Relaxed structures: I41/amd Sn(110) on I4/m Ti5Te4(100)

11 cells of Sn(110) on 4 of Ti5Te4(100), with [1-12] along [01-1]; the film is strained by +3.8% and +1.1% in the plane and −1.6% along its normal. The learned potential PET-MAD placed the film on the substrate, for up to three pairs of terminations. DFT then relaxed up to 6 Å on each side of the interface, with the rest of the substrate held and the rest of the film rigid, and the same atoms of each slab alone.

The interface (Sn66Te48Ti60), relaxed in r2SCAN+rVV10:
174
Lattice="3.7376 10.152 0 -14.9506 0 0 0 0 40.96" pbc="T T F"
Te -11.212 0.631 6.818
Te -7.474 0.631 6.818
Te -3.737 0.631 6.818
Te 0.001 0.631 6.818
Ti -9.346 9.086 7.992
Ti -5.608 9.086 7.992
Ti -1.871 9.086 7.992
Ti 1.867 9.086 7.992
Ti -13.081 1.688 8.598
Ti -9.343 1.688 8.598
Ti -5.606 1.688 8.598
Ti -1.868 1.688 8.598
Te -11.212 7.308 9.058
Te -7.474 7.308 9.058
Te -3.737 7.308 9.058
Te 0.001 7.308 9.058
Ti -14.947 0.004 9.744
Ti -11.21 0.004 9.744
Ti -7.472 0.004 9.744
Ti -3.735 0.004 9.744
Te -11.212 2.917 10.261
Te -7.474 2.917 10.261
Te -3.737 2.917 10.261
Te 0.001 2.917 10.261
Ti -9.341 8.23 10.965
Ti -5.604 8.23 10.965
Ti -1.866 8.23 10.965
Ti 1.871 8.23 10.965
Ti -13.078 1.297 11.587
Ti -9.34 1.297 11.587
Ti -5.603 1.297 11.587
Ti -1.865 1.297 11.587
Te -9.346 5.666 11.965
Te -5.608 5.666 11.965
Te -1.87 5.666 11.965
Te 1.867 5.666 11.965
Te -11.211 9.565 12.553
Te -7.474 9.565 12.553
Te -3.736 9.565 12.553
Te 0.002 9.565 12.553
Ti -11.213 3.826 12.891
Ti -7.475 3.826 12.891
Ti -3.738 3.826 12.891
Ti 0 3.826 12.891
Ti -11.213 6.969 13.534
Ti -7.475 6.969 13.534
Ti -3.738 6.969 13.534
Ti 0 6.969 13.534
Te -13.082 2.238 14.194
Te -9.344 2.238 14.194
Te -5.606 2.238 14.194
Te -1.869 2.238 14.194
Ti -9.344 5.076 14.784
Ti -5.606 5.076 14.784
Ti -1.869 5.076 14.784
Ti 1.869 5.076 14.784
Te -9.344 7.914 15.373
Te -5.606 7.914 15.373
Te -1.869 7.914 15.373
Te 1.869 7.914 15.373
Ti -11.213 3.183 16.034
Ti -7.475 3.183 16.034
Ti -3.738 3.183 16.034
Ti 0 3.183 16.034
Ti -11.213 6.326 16.676
Ti -7.475 6.326 16.676
Ti -3.738 6.326 16.676
Ti 0 6.326 16.676
Te -11.208 0.569 17.04
Te -7.505 0.592 17.018
Te -3.765 0.583 16.983
Te 0.009 0.591 16.992
Te -13.08 4.481 17.605
Te -9.352 4.494 17.599
Te -5.611 4.496 17.596
Te -1.865 4.487 17.596
Ti -1.906 8.908 17.942
Ti 1.89 8.919 17.938
Ti -5.573 8.847 18.004
Ti -9.378 8.882 17.979
Ti -1.897 1.883 18.531
Ti -13.08 1.889 18.596
Ti -9.364 1.921 18.602
Ti -5.634 1.908 18.56
Te 0.012 7.362 19.187
Te -11.254 7.323 19.328
Te -7.51 7.283 19.294
Te -3.669 7.279 19.316
Ti -3.759 0.055 19.836
Ti -0.078 0.066 19.822
Ti -11.142 0.05 19.869
Ti -7.476 0.018 19.85
Te -3.773 2.913 20.336
Te -7.519 2.877 20.418
Te -0.011 2.874 20.373
Te -11.212 2.898 20.454
Ti -5.635 8.307 20.988
Ti -9.347 8.519 20.983
Ti -1.691 8.346 21.078
Ti 1.779 8.411 21.083
Ti -12.977 1.342 21.848
Ti -5.717 1.322 21.755
Ti -1.958 1.528 21.858
Ti -9.36 1.415 21.962
Sn 0.362 6.274 22.505
Te -3.753 9.44 22.595
Te -11.275 9.806 22.623
Te -7.416 9.517 22.685
Te -0.011 9.805 22.695
Sn -4.735 6.024 22.81
Sn -10.111 6.78 23.2
Sn 0.661 3.5 23.302
Sn -4.359 3.182 23.501
Sn -9.522 3.97 23.454
Sn -2.115 6.726 23.996
Sn -7.373 1.994 24.111
Sn -11.707 2.208 24.392
Sn -1.692 2.324 24.614
Sn 2.267 6.932 24.586
Sn -6.269 6.892 25.161
Sn -7.648 4.414 25.816
Sn -8.98 7.784 25.788
Sn -1.18 9.026 25.76
Sn -13.834 0.398 25.935
Sn 1.927 9.624 25.991
Sn -9.577 1.019 26.095
Sn -5.143 2.087 26.238
Sn -1.912 4.763 26.189
Sn -4.161 8.727 26.238
Sn -12.245 4.51 26.302
Sn -10.076 5.891 27.869
Sn -4.1 4.266 28.088
Sn 0.302 4.922 28.108
Sn -7.511 9.506 28.071
Sn -6.784 0.527 28.249
Sn -2.497 1.459 28.196
Sn -12.936 2.095 28.173
Sn -8.569 2.98 28.157
Sn -5.725 6.836 28.167
Sn -1.274 7.539 28.255
Sn -11.806 8.325 28.303
Sn -4.6 0.831 30.159
Sn -0.183 1.754 30.159
Sn -10.717 2.677 30.159
Sn -6.299 3.6 30.159
Sn -1.882 4.523 30.159
Sn -12.415 5.446 30.159
Sn -7.998 6.369 30.159
Sn -3.581 7.292 30.159
Sn 0.836 8.215 30.159
Sn -9.697 9.137 30.159
Sn -5.28 10.06 30.159
Sn -12.07 0.831 32.237
Sn -7.653 1.754 32.237
Sn -3.236 2.677 32.237
Sn 1.181 3.6 32.237
Sn -9.352 4.523 32.237
Sn -4.935 5.446 32.237
Sn -0.518 6.368 32.237
Sn -11.051 7.291 32.237
Sn -6.634 8.214 32.237
Sn -2.216 9.137 32.237
Sn 2.201 10.06 32.237
Sn -14.28 0.365 34.177
Sn -9.862 1.288 34.177
Sn -5.445 2.211 34.177
Sn -1.028 3.134 34.177
Sn -11.561 4.057 34.177
Sn -7.144 4.979 34.177
Sn -2.727 5.902 34.177
Sn 1.69 6.825 34.177
Sn -8.843 7.748 34.177
Sn -4.426 8.671 34.177
Sn -0.009 9.594 34.177

The strained slab of I41/amd Sn(110) alone (Sn66), relaxed in r2SCAN+rVV10:
66
Lattice="3.7376 10.152 0 -14.9506 0 0 0 0 24" pbc="T T F"
Sn -3.873 6.038 6.573
Sn -9.706 3.715 6.708
Sn -1.005 1.661 6.75
Sn -11.947 1.632 6.948
Sn -7.566 1.545 7
Sn 0.992 3.97 6.965
Sn -0.758 6.497 6.981
Sn -3.447 3.225 7.23
Sn -10.999 6.351 7.425
Sn -6.079 6.887 8.526
Sn -1.028 9.11 8.586
Sn -7.554 4.165 8.797
Sn -4.123 9.223 8.765
Sn -13.68 0.313 9.116
Sn -5.361 2.089 9.1
Sn 1.492 6.821 9.096
Sn -8.897 7.67 9.09
Sn 1.89 9.992 9.068
Sn -9.839 1.35 9.205
Sn -11.803 3.955 9.192
Sn -0.966 3.362 9.276
Sn -2.719 5.779 9.268
Sn -10.092 5.874 11.191
Sn -1.405 7.802 11.241
Sn -6.838 0.371 11.294
Sn -8.528 3.065 11.338
Sn -4.156 4.018 11.251
Sn -7.513 9.511 11.266
Sn -2.397 1.541 11.386
Sn -12.954 2.151 11.364
Sn 0.361 5.106 11.369
Sn -5.788 6.799 11.425
Sn 3.063 8.387 11.383
Sn -4.61 0.823 13.323
Sn -0.193 1.746 13.323
Sn -10.726 2.669 13.323
Sn -6.309 3.592 13.323
Sn -1.892 4.515 13.323
Sn -12.425 5.438 13.323
Sn -8.008 6.361 13.323
Sn -3.591 7.284 13.323
Sn 0.827 8.206 13.323
Sn -9.707 9.129 13.323
Sn -5.29 10.052 13.323
Sn -12.08 0.823 15.401
Sn -7.662 1.746 15.401
Sn -3.245 2.669 15.401
Sn 1.172 3.591 15.401
Sn -9.361 4.514 15.401
Sn -4.944 5.437 15.401
Sn -0.527 6.36 15.401
Sn -11.06 7.283 15.401
Sn -6.643 8.206 15.401
Sn -2.226 9.129 15.401
Sn 2.191 10.052 15.401
Sn -14.289 0.357 17.342
Sn -9.872 1.28 17.342
Sn -5.455 2.203 17.342
Sn -1.038 3.126 17.342
Sn -11.571 4.048 17.342
Sn -7.154 4.971 17.342
Sn -2.736 5.894 17.342
Sn 1.681 6.817 17.342
Sn -8.853 7.74 17.342
Sn -4.435 8.663 17.342
Sn -0.018 9.586 17.342
